Relaxed crystal structures

MoO(SO4) (P4/n), relaxed in r2SCAN+D4:
{"group": "P4/n", "origin": 2, "cell": {"a": 6.417, "c": 3.822}, "sites": [["Mo", "2c", 0.25, 0.25, 0.2959], ["S", "2b", 0.25, 0.75, 0.5], ["O", "2c", 0.25, 0.25, 0.79], ["O", "8g", 0.309, 0.5706, 0.28]]}

Mo2CF2 (P-3m1), relaxed in r2SCAN+D4:
{"group": "P-3m1", "cell": {"a": 3.284, "c": 6.388}, "sites": [["C", "1a", 0, 0, 0], ["Mo", "2d", "1/3", "2/3", 0.1489], ["F", "2d", "1/3", "2/3", 0.6547]]}

WMoS4 (Pmma), relaxed in r2SCAN+D4:
{"group": "Pmma", "cell": {"a": 12.519, "b": 3.174, "c": 5.498}, "sites": [["Mo", "2e", 0.25, 0, 0.3321], ["W", "2f", 0.25, 0.5, 0.8344], ["S", "4i", 0.6258, 0, 0.3329], ["S", "4j", 0.6256, 0.5, 0.834]]}

MoNF (P63mc), relaxed in r2SCAN+D4:
{"group": "P6_3mc", "cell": {"a": 2.885, "c": 10.142}, "sites": [["Mo", "2b", "1/3", "2/3", 0.25], ["N", "2b", "1/3", "2/3", 0.6454], ["F", "2b", "1/3", "2/3", 0.8924]]}
